Relaxed structures: Si/Si0.53125Ge0.46875 on Si0.75Ge0.25(001)

Each layer is strained to the substrate's lattice, and an alloy is one quasirandom cell.

A superlattice of the two layers (Ge21Si75), relaxed in r2SCAN:
96
Lattice="7.7584 0 0 0 7.7584 0 0 0 32.8385" pbc="T T T"
Si 3.875 0.022 0.683
Si 0.006 3.901 0.668
Si 3.875 3.858 0.682
Si 0.005 7.737 0.67
Si 1.937 0 2.025
Si 5.822 0 2.016
Si 1.937 3.879 2.025
Si 5.822 3.879 2.015
Si 1.933 1.94 3.372
Si 5.826 1.94 3.366
Si 1.943 5.819 3.372
Si 5.817 5.819 3.366
Si 3.881 1.94 4.712
Si 7.757 1.94 4.722
Si 3.881 5.819 4.719
Si 7.758 5.819 4.715
Si 3.88 0.002 6.065
Si 0 3.881 6.065
Si 3.88 3.878 6.064
Si 0 7.757 6.066
Si 1.939 0 7.413
Si 5.819 0 7.413
Si 1.939 3.879 7.413
Si 5.819 3.879 7.413
Si 1.938 1.94 8.762
Si 5.82 1.94 8.76
Si 1.939 5.819 8.762
Si 5.819 5.819 8.76
Si 3.88 1.94 10.107
Si 7.757 1.94 10.112
Si 3.88 5.818 10.106
Si 7.757 5.818 10.113
Si 7.755 0.001 11.461
Si 3.881 3.88 11.453
Si 7.755 3.878 11.464
Si 3.881 7.757 11.452
Si 1.944 0 12.799
Si 5.813 0 12.81
Si 1.945 3.879 12.801
Si 5.812 3.879 12.812
Si 1.948 1.938 14.147
Si 1.944 5.82 14.147
Si 5.807 1.938 14.162
Si 5.812 5.82 14.162
Si 0.005 1.939 15.474
Si 3.871 1.936 15.525
Si 0.005 5.819 15.484
Si 3.871 5.821 15.515
Ge 0.024 0.005 16.871
Ge 0.023 3.873 16.869
Si 3.855 3.884 16.862
Si 3.855 7.753 16.875
Si 1.97 3.879 18.258
Ge 5.785 3.879 18.272
Si 1.964 7.757 18.267
Ge 5.792 7.757 18.282
Si 1.974 1.943 19.606
Si 1.93 5.813 19.606
Si 5.785 1.943 19.667
Si 5.83 5.813 19.667
Si 3.862 1.941 21.018
Ge 0.016 1.966 20.993
Si 0.017 5.792 20.984
Ge 3.863 5.818 21.027
Si 3.849 0.03 22.391
Si 0.031 3.909 22.39
Si 3.85 3.85 22.391
Ge 0.031 7.726 22.39
Si 1.969 0.001 23.78
Ge 5.787 0.001 23.781
Si 1.945 3.88 23.757
Ge 5.815 3.88 23.756
Ge 1.923 1.945 25.162
Ge 5.837 1.946 25.223
Ge 1.983 5.815 25.162
Ge 5.774 5.813 25.223
Si 0.02 1.941 26.588
Ge 3.861 1.946 26.642
Ge 0.017 5.819 26.588
Si 3.859 5.813 26.64
Ge 0.034 0.032 28.002
Ge 0.034 3.849 28.004
Si 3.847 3.908 28.013
Si 3.848 7.73 28.003
Si 1.967 0 29.406
Ge 5.792 0 29.396
Si 1.965 3.88 29.411
Ge 5.793 3.88 29.4
Si 1.98 1.939 30.753
Si 5.781 1.939 30.788
Si 1.92 5.82 30.752
Si 5.842 5.82 30.788
Ge 0.008 1.939 32.126
Si 0.009 5.82 32.137
Ge 3.874 5.819 32.144
Si 3.873 1.939 32.155
